Relaxed point defects in HgS (P3221)

Each is one defect in a periodic cell, named by the atoms that it adds and removes. Nearby atoms may have rearranged, and its site needn't be the most stable one. Unless it was free, the lattice is the bulk crystal's, which may come from another functional.

As in place of one S atom (AsHg27S26, charge +1), loosely relaxed in r2SCAN+rVV10:
54
Lattice="6.2414 -3.6035 -9.5335 0 7.207 -9.5335 6.2414 3.6035 9.5335" pbc="T T T"
S 6.328 3.266 -17.04
Hg 7.342 3.609 -12.713
S 7.232 1.811 -11.133
S 5.172 5.413 -11.121
S 9.524 5.521 -10.886
Hg 7.599 -0.957 -9.621
Hg 5.611 2.645 -9.588
Hg 9.741 2.478 -9.534
Hg 3.375 5.965 -9.504
Hg 7.733 6.227 -9.456
As 2.067 7.673 -8.194
S 4.122 3.616 -7.997
S 8.323 3.641 -7.957
S 6.162 7.219 -7.973
S 6.155 0.12 -7.917
Hg 1.408 4.445 -6.394
Hg 5.583 4.661 -6.377
Hg 7.727 8.157 -6.437
Hg 5.453 -1.885 -6.265
Hg 3.48 1.077 -6.342
Hg 7.677 1.097 -6.315
Hg 9.785 4.501 -6.261
Hg 3.431 8.241 -6.167
S 9.479 8.89 -4.962
S 3.022 5.428 -4.921
S 5.144 1.814 -4.76
S 7.226 5.408 -4.778
S 9.335 1.799 -4.731
S 11.409 5.303 -4.697
S 5.218 9.029 -4.698
S 7.398 -1.653 -4.528
Hg 3.234 3.675 -3.311
Hg 9.58 -0.056 -3.193
Hg 7.359 3.603 -3.203
Hg 5.38 7.189 -3.18
Hg 9.658 7.192 -3.191
Hg 5.294 0.085 -3.076
Hg 11.54 3.51 -3.1
S 3.053 1.923 -1.719
S 7.428 8.919 -1.729
S 7.229 1.821 -1.593
S 5.112 5.372 -1.648
S 9.349 5.353 -1.632
S 11.429 1.73 -1.453
Hg 5.549 2.584 -0.057
Hg 7.674 6.061 -0.093
Hg 5.477 9.436 -0.126
Hg 9.738 2.595 -0.011
S 4.083 3.624 1.52
S 6.191 7.078 1.472
S 8.275 3.583 1.584
Hg 5.572 4.528 3.176
S 7.169 5.366 4.766
Hg 7.474 3.625 6.387

As in place of one S atom (AsHg27S26, charge +3), loosely relaxed in r2SCAN+rVV10:
54
Lattice="6.2414 -3.6035 -9.5335 0 7.207 -9.5335 6.2414 3.6035 9.5335" pbc="T T T"
As 7.853 4.505 -16.499
Hg 4.848 4.388 -15.518
S 6.996 4.969 -14.432
Hg 7.96 3.485 -12.556
S 5.487 5.43 -11.392
S 9.268 5.289 -11.151
S 7.118 1.592 -11.082
Hg 3.467 5.509 -9.999
Hg 5.531 2.642 -9.665
Hg 7.541 6.2 -9.667
Hg 11.999 6.264 -9.182
S 4.112 3.808 -8.1
S 8.206 3.353 -7.98
S 10.105 7.1 -8.034
S 6.113 7.251 -8.015
S 6.816 -0.814 -7.745
Hg 7.809 1.116 -6.483
Hg 5.669 4.822 -6.526
Hg 3.652 0.943 -6.409
Hg 9.681 4.455 -6.416
Hg 7.558 8.306 -6.393
Hg 1.425 4.623 -6.217
S 5.366 1.816 -5.016
S 11.306 5.311 -4.863
S 7.274 5.376 -4.815
S 3.134 5.519 -4.762
S 9.418 1.709 -4.708
S 1.155 1.927 -4.746
S 9.128 9.021 -4.648
Hg 5.452 0.144 -3.287
Hg 7.482 3.547 -3.266
Hg 11.504 3.542 -3.255
Hg 3.47 3.652 -3.271
Hg 9.464 -0.123 -3.2
Hg 9.281 7.09 -3.223
Hg 5.45 7.222 -3.164
Hg 1.317 0.21 -3.061
S 3.372 1.84 -1.698
S 7.346 1.8 -1.61
S 11.482 1.797 -1.576
S 5.236 5.443 -1.596
S 9.297 5.365 -1.586
S 7.417 9.319 -1.3
Hg 1.364 2.66 -0.562
Hg 9.807 2.493 0.007
Hg 5.725 2.606 -0.034
Hg 3.56 6.086 -0.015
Hg 7.677 6.127 0.021
S 8.366 3.59 1.582
S 4.334 3.74 1.562
S 6.279 7.292 1.583
Hg 5.785 4.762 3.186
Hg 3.885 1.625 3.31
S 5.561 1.98 5.042

As in place of one S atom (AsHg27S26, atomic moments summing to 0.6 μB), loosely relaxed in r2SCAN+rVV10:
54
Lattice="6.2414 -3.6035 -9.5335 0 7.207 -9.5335 6.2414 3.6035 9.5335" pbc="T T T"
Hg 5.604 4.614 -15.842
Hg 7.446 3.616 -12.708
S 7.295 1.791 -11.142
S 5.244 5.356 -11.139
S 9.363 5.411 -11.127
Hg 11.836 6.17 -9.573
Hg 5.676 2.526 -9.533
Hg 3.598 6.073 -9.51
Hg 7.729 6.168 -9.54
S 6.257 0.01 -7.958
S 8.346 3.611 -7.979
As 1.984 7.207 -7.989
S 6.26 7.219 -7.964
S 10.387 7.227 -7.963
S 4.206 3.568 -7.949
Hg 5.68 4.607 -6.356
Hg 9.815 4.609 -6.358
Hg 1.487 4.685 -6.368
Hg 7.734 8.219 -6.351
Hg 3.588 8.287 -6.389
Hg 3.574 1.02 -6.334
Hg 7.744 0.997 -6.349
S 1.023 1.825 -4.758
S 9.356 1.798 -4.762
S 3.125 5.424 -4.761
S 7.289 5.401 -4.76
S 11.451 5.389 -4.778
S 7.233 -1.773 -4.731
S 5.168 1.804 -4.714
Hg 5.363 -0.023 -3.162
Hg 9.542 -0.025 -3.209
Hg 3.26 3.602 -3.177
Hg 7.443 3.597 -3.182
Hg 11.632 3.601 -3.181
Hg 5.37 7.228 -3.199
Hg 9.536 7.223 -3.166
S 3.111 1.783 -1.59
S 7.29 1.807 -1.588
S 11.446 1.819 -1.576
S 5.193 5.41 -1.629
S 9.373 5.413 -1.597
S 7.219 8.996 -1.639
Hg 1.46 2.482 0.016
Hg 5.656 2.569 -0.009
Hg 9.797 2.56 0.006
Hg 3.581 6.154 -0.014
Hg 7.747 6.182 -0.016
S 4.185 3.662 1.537
S 6.272 7.245 1.545
S 8.337 3.632 1.579
Hg 5.659 4.655 3.161
S 5.214 1.849 4.786
S 9.35 1.805 4.777
Hg 7.412 3.592 6.323

As in place of one S atom (AsHg27S26, charge +2, atomic moments summing to 0.6 μB), loosely relaxed in r2SCAN+rVV10:
54
Lattice="6.2414 -3.6035 -9.5335 0 7.207 -9.5335 6.2414 3.6035 9.5335" pbc="T T T"
S 6.381 3.393 -17.188
Hg 7.395 3.569 -12.709
S 5.245 5.397 -11.192
S 7.198 1.789 -11.106
S 9.502 5.536 -10.896
Hg 3.368 5.848 -9.66
Hg 7.63 -0.89 -9.613
Hg 5.573 2.649 -9.577
Hg 9.718 2.5 -9.534
Hg 7.685 6.234 -9.48
As 2.194 7.548 -8.155
S 4.089 3.677 -8.01
S 8.293 3.651 -7.962
S 6.119 7.228 -7.987
S 6.193 0.069 -7.892
Hg 7.701 8.159 -6.464
Hg 1.381 4.456 -6.377
Hg 5.573 4.69 -6.386
Hg 3.46 1.076 -6.327
Hg 7.705 1.113 -6.32
Hg 9.766 4.54 -6.296
Hg 5.471 -1.891 -6.151
Hg 3.418 8.377 -6.1
S 9.462 8.877 -4.98
S 2.988 5.418 -4.88
S 11.41 5.346 -4.753
S 7.207 5.414 -4.777
S 5.103 1.847 -4.748
S 9.343 1.822 -4.725
S 5.275 9.03 -4.677
S 7.466 -1.685 -4.536
Hg 3.224 3.653 -3.262
Hg 7.345 3.609 -3.205
Hg 5.327 7.151 -3.205
Hg 9.635 7.154 -3.238
Hg 9.595 0.02 -3.134
Hg 5.31 0.101 -3.1
Hg 11.534 3.55 -3.139
S 7.464 8.91 -1.742
S 7.223 1.828 -1.596
S 3.03 1.885 -1.644
S 5.08 5.364 -1.64
S 9.342 5.36 -1.631
S 11.439 1.771 -1.48
Hg 5.472 9.341 -0.188
Hg 7.658 6.058 -0.091
Hg 5.58 2.59 -0.025
Hg 9.751 2.608 -0.019
S 4.099 3.632 1.541
S 6.174 7.106 1.469
S 8.286 3.593 1.574
Hg 5.583 4.547 3.187
S 7.183 5.38 4.772
Hg 7.459 3.623 6.374

As in place of one S atom (AsHg72S71, charge -1), relaxed in r2SCAN+rVV10:
144
Lattice="6.2414 -10.8105 9.5335 -12.4828 0 9.5335 -8.3219 -14.414 0" pbc="T T T"
Hg -6.878 -12.13 0.17
As -6.358 -14.432 1.595
S -4.161 -10.755 1.565
S -2.071 -7.193 1.593
Hg -6.863 -16.794 3.055
Hg -8.968 -13.353 3.175
Hg -4.728 -13.397 3.178
Hg -6.846 -9.786 3.154
Hg -2.661 -9.779 3.152
Hg -4.741 -6.186 3.156
Hg -0.573 -6.157 3.155
Hg -2.666 -2.579 3.154
S -9.366 -16.221 4.74
S -5.232 -9.021 4.747
S -5.181 -1.821 4.725
S -5.222 -16.245 4.783
S -11.474 -12.608 4.77
S -7.385 -12.568 4.803
S -3.091 -12.59 4.794
S -9.409 -8.986 4.793
S -1.059 -9.021 4.761
S -7.302 -5.412 4.763
S -3.136 -5.414 4.754
S 1.042 -5.402 4.756
Hg -9.207 -18.014 6.322
Hg -11.315 -14.406 6.344
Hg -7.171 -14.409 6.323
Hg -2.996 -14.407 6.346
Hg -5.066 -10.829 6.312
Hg -0.922 -10.817 6.344
Hg -7.156 -7.204 6.345
Hg -2.995 -7.206 6.334
Hg 1.163 -7.194 6.338
Hg -5.081 -3.584 6.347
Hg -5.099 -18.037 6.351
Hg -15.487 -14.405 6.357
Hg -13.419 -10.8 6.361
Hg -9.245 -10.8 6.355
Hg -11.318 -7.199 6.354
Hg -9.224 -3.576 6.378
S -5.212 -19.823 7.949
S -11.451 -16.202 7.92
S -7.294 -16.194 7.923
S -3.125 -16.19 7.94
S 1.016 -16.197 7.928
S -13.554 -12.591 7.947
S -5.223 -12.595 7.927
S 3.094 -12.603 7.927
S -11.473 -8.987 7.946
S -7.301 -8.989 7.937
S -3.137 -8.993 7.923
S 1.027 -8.983 7.927
S -9.392 -5.384 7.943
S -5.22 -5.386 7.926
S -1.048 -5.382 7.919
S -7.255 -1.818 7.898
S -3.126 -23.427 7.958
S -9.406 -12.585 7.954
S -1.027 -12.58 7.966
Hg -4.747 -22.644 9.539
Hg 1.47 -19.053 9.529
Hg -10.985 -19.018 9.505
Hg -6.823 -19.035 9.534
Hg -17.215 -15.427 9.519
Hg -13.074 -15.425 9.507
Hg -8.914 -15.419 9.506
Hg -4.745 -15.42 9.523
Hg -0.6 -15.427 9.519
Hg 5.595 -11.867 9.524
Hg -15.214 -11.826 9.502
Hg -11.021 -11.814 9.54
Hg -6.84 -11.815 9.513
Hg -2.663 -11.812 9.533
Hg 1.487 -11.819 9.522
Hg -13.092 -8.21 9.528
Hg -8.915 -8.212 9.527
Hg -4.746 -8.221 9.519
Hg -0.581 -8.211 9.522
Hg -11.01 -4.613 9.53
Hg -6.821 -4.628 9.536
Hg -2.662 -19.076 9.55
S -10.386 -21.614 11.105
S -6.219 -21.621 11.128
S -2.117 -21.545 11.106
S -12.474 -18.02 11.09
S -8.304 -18.014 11.112
S -4.145 -18.002 11.109
S 0.008 -17.991 11.108
S -14.544 -14.42 11.109
S -10.399 -14.422 11.098
S -6.227 -14.41 11.111
S -2.065 -14.406 11.118
S 2.102 -14.411 11.098
S -12.486 -10.798 11.137
S -8.308 -10.806 11.113
S -4.15 -10.809 11.117
S 0.017 -10.797 11.112
S 4.131 -10.81 11.12
S -10.387 -7.216 11.129
S -6.221 -7.225 11.117
S -12.511 -3.659 11.122
S -8.307 -3.665 11.142
Hg -6.842 -24.201 12.713
Hg -13.076 -20.612 12.705
Hg -8.921 -20.609 12.71
Hg -4.727 -20.598 12.696
Hg -15.18 -17.018 12.723
Hg -11.009 -17.013 12.694
Hg -6.83 -17.007 12.706
Hg -2.668 -17.003 12.705
Hg -13.079 -13.406 12.705
Hg -8.925 -13.41 12.686
Hg -4.755 -13.408 12.714
Hg -0.571 -13.405 12.694
Hg -10.991 -9.791 12.713
Hg -6.83 -9.811 12.715
Hg -2.668 -9.809 12.709
Hg -8.907 -6.187 12.712
S -9.37 -23.442 14.283
S -15.603 -19.857 14.31
S -11.463 -19.82 14.282
S -7.313 -19.829 14.3
S -13.545 -16.245 14.292
S -9.395 -16.228 14.274
S -5.224 -16.222 14.295
S -11.46 -12.626 14.287
S -7.319 -12.625 14.271
S -3.139 -12.623 14.294
S -9.37 -9.02 14.297
S -5.215 -9.031 14.301
Hg -15.443 -21.628 15.915
Hg -11.359 -21.597 15.892
Hg -13.419 -18.027 15.892
Hg -9.244 -17.999 15.883
Hg -11.33 -14.41 15.877
Hg -7.153 -14.4 15.878
Hg -9.232 -10.804 15.887
Hg -5.073 -10.801 15.914
S -7.32 -16.221 17.435
S -5.3 -12.647 17.427
S -11.47 -23.396 17.45
S -13.527 -19.822 17.473
S -9.38 -19.791 17.467
Hg -8.904 -15.435 19.049
